Relaxed structures: P63mc CdSe(10-10) on Fm-3m SrS(100)

3 cells of CdSe(10-10) on 5 of SrS(100), with [1-210] along [011]; the film is strained by +0.7% and −1.6% in the plane and +0.6% along its normal. The learned potential PET-MAD placed the film on the substrate, for up to three pairs of terminations. DFT then relaxed up to 6 Å on each side of the interface, with the rest of the substrate held and the rest of the film rigid, and the same atoms of each slab alone.

The interface (36 Cd, 30 S, 36 Se and 30 Sr atoms), relaxed in r2SCAN+rVV10:
132
Lattice="4.2603 0 0 0 21.3013 0 0 0 51.2" pbc="T T F"
S 0.004 0.003 6.595
Sr 2.134 2.133 6.641
S 0.004 4.264 6.595
Sr 2.134 6.393 6.641
S 0.004 8.524 6.595
Sr 2.134 10.653 6.641
S 0.004 12.784 6.595
Sr 2.134 14.913 6.641
S 0.004 17.044 6.595
Sr 2.134 19.174 6.641
Sr 0.005 0.004 9.583
S 2.133 2.134 9.598
Sr 0.005 4.264 9.583
S 2.133 6.395 9.598
Sr 0.005 8.524 9.583
S 2.133 10.655 9.598
Sr 0.005 12.785 9.583
S 2.133 14.915 9.598
Sr 0.005 17.045 9.583
S 2.133 19.175 9.598
S 0 0 12.605
Sr 2.13 2.13 12.605
S 0 4.26 12.605
Sr 2.13 6.39 12.605
S 0 8.521 12.605
Sr 2.13 10.651 12.605
S 0 12.781 12.605
Sr 2.13 14.911 12.605
S 0 17.041 12.605
Sr 2.13 19.171 12.605
Sr 0 0 15.618
S 2.13 2.13 15.618
Sr 0 4.26 15.618
S 2.13 6.39 15.618
Sr 0 8.521 15.618
S 2.13 10.651 15.618
Sr 0 12.781 15.618
S 2.13 14.911 15.618
Sr 0 17.041 15.618
S 2.13 19.171 15.618
Sr 2.147 6.429 18.51
S 0.009 4.228 18.596
S 0.02 8.563 18.618
Sr 2.126 14.877 18.576
S 4.251 17.055 18.587
Sr 2.122 2.143 18.688
Sr 2.138 10.641 18.655
S 0.003 12.746 18.661
Sr 2.115 19.156 18.665
S 4.244 0.007 18.828
S 2.252 6.472 21.296
Sr 0.038 4.494 21.541
S 2.134 14.912 21.453
Sr 4.231 16.87 21.527
Sr 0.073 8.415 21.676
Sr 4.25 12.845 21.716
S 2.105 18.962 21.709
S 2.133 10.576 21.787
S 2.077 2.295 21.877
Sr 4.17 21.283 21.927
Cd 1.707 3.253 24.304
Se 1.042 5.884 24.34
Cd 1.845 18.288 24.323
Cd 1.729 10.62 24.396
Se 1.408 13.208 24.511
Se 1.499 20.83 24.59
Se 3.893 16.92 25.291
Se 3.799 9.44 25.494
Cd 3.173 6.748 25.56
Cd 3.541 14.201 25.641
Se 3.799 2.677 25.718
Cd 3.635 0.093 26.007
Cd 3.628 17.542 27.923
Cd 3.621 10.529 27.963
Se 3.588 6.204 28.116
Se 3.605 13.225 28.104
Cd 3.613 3.604 28.168
Se 3.61 20.188 28.275
Se 1.486 2.605 29.347
Cd 1.485 7.055 29.347
Se 1.486 9.706 29.347
Cd 1.485 14.155 29.347
Se 1.486 16.806 29.347
Cd 1.485 21.256 29.347
Cd 1.486 3.503 31.836
Se 1.486 6.155 31.836
Cd 1.486 10.604 31.836
Se 1.486 13.255 31.836
Cd 1.486 17.704 31.836
Se 1.486 20.356 31.836
Se 3.616 2.605 33.117
Cd 3.615 7.055 33.117
Se 3.616 9.706 33.117
Cd 3.615 14.155 33.117
Se 3.616 16.806 33.117
Cd 3.615 21.256 33.117
Cd 3.616 3.503 35.606
Se 3.616 6.155 35.606
Cd 3.616 10.604 35.606
Se 3.616 13.255 35.606
Cd 3.616 17.704 35.606
Se 3.616 20.356 35.606
Se 1.486 2.605 36.887
Cd 1.485 7.055 36.887
Se 1.486 9.706 36.887
Cd 1.485 14.155 36.887
Se 1.486 16.806 36.887
Cd 1.485 21.256 36.887
Cd 1.486 3.503 39.377
Se 1.486 6.155 39.376
Cd 1.486 10.604 39.377
Se 1.486 13.255 39.376
Cd 1.486 17.704 39.377
Se 1.486 20.356 39.376
Cd 3.617 0.004 40.593
Cd 3.617 7.104 40.593
Cd 3.617 14.205 40.593
Se 3.616 2.653 40.687
Se 3.616 9.754 40.687
Se 3.616 16.854 40.687
Se 3.616 6.232 43.106
Se 3.616 13.333 43.106
Se 3.616 20.433 43.106
Cd 3.619 3.509 43.235
Cd 3.619 10.609 43.235
Cd 3.619 17.71 43.235
Cd 1.486 0.482 43.755
Cd 1.486 7.583 43.755
Cd 1.486 14.683 43.755
Se 1.489 2.851 44.611
Se 1.489 9.952 44.611
Se 1.489 17.052 44.611

The strained slab of P63mc CdSe(10-10) alone (36 Cd and 36 Se atoms), relaxed in r2SCAN+rVV10:
72
Lattice="4.2603 0 0 0 21.3013 0 0 0 33.6" pbc="T T F"
Se 1.493 6.386 6.552
Se 1.492 13.486 6.552
Se 1.492 20.587 6.552
Cd 1.491 4.018 7.406
Cd 1.49 11.116 7.406
Cd 1.49 18.217 7.407
Cd 3.623 7.044 7.927
Cd 3.623 14.144 7.927
Cd 3.623 21.244 7.927
Se 3.62 2.665 8.057
Se 3.62 9.766 8.056
Se 3.619 16.866 8.057
Se 3.619 6.186 10.474
Se 3.618 13.286 10.474
Se 3.618 20.386 10.474
Cd 3.621 3.538 10.568
Cd 3.621 10.639 10.568
Cd 3.621 17.74 10.568
Se 1.489 2.589 11.785
Cd 1.488 7.038 11.784
Se 1.489 9.689 11.785
Cd 1.488 14.138 11.784
Se 1.489 16.789 11.785
Cd 1.488 21.239 11.784
Cd 1.489 3.487 14.274
Se 1.489 6.138 14.273
Cd 1.489 10.587 14.274
Se 1.489 13.239 14.273
Cd 1.489 17.688 14.274
Se 1.489 20.339 14.273
Se 3.619 2.589 15.555
Cd 3.619 7.038 15.555
Se 3.619 9.689 15.555
Cd 3.619 14.138 15.555
Se 3.619 16.789 15.555
Cd 3.619 21.239 15.555
Cd 3.619 3.487 18.044
Se 3.619 6.138 18.043
Cd 3.619 10.587 18.044
Se 3.619 13.239 18.043
Cd 3.619 17.688 18.044
Se 3.619 20.339 18.043
Se 1.489 2.589 19.325
Cd 1.488 7.038 19.325
Se 1.489 9.689 19.325
Cd 1.488 14.138 19.325
Se 1.489 16.789 19.325
Cd 1.488 21.239 19.325
Cd 1.489 3.487 21.814
Se 1.489 6.138 21.813
Cd 1.489 10.587 21.814
Se 1.489 13.239 21.813
Cd 1.489 17.688 21.814
Se 1.489 20.339 21.813
Cd 3.621 7.088 23.031
Cd 3.621 14.188 23.031
Cd 3.621 21.288 23.031
Se 3.619 2.636 23.125
Se 3.619 9.737 23.125
Se 3.619 16.837 23.125
Se 3.62 6.216 25.544
Se 3.62 13.316 25.544
Se 3.62 20.417 25.544
Cd 3.623 3.492 25.672
Cd 3.623 10.593 25.672
Cd 3.623 17.693 25.672
Cd 1.49 0.466 26.193
Cd 1.49 7.566 26.193
Cd 1.49 14.667 26.193
Se 1.492 2.834 27.048
Se 1.492 9.935 27.048
Se 1.492 17.035 27.048
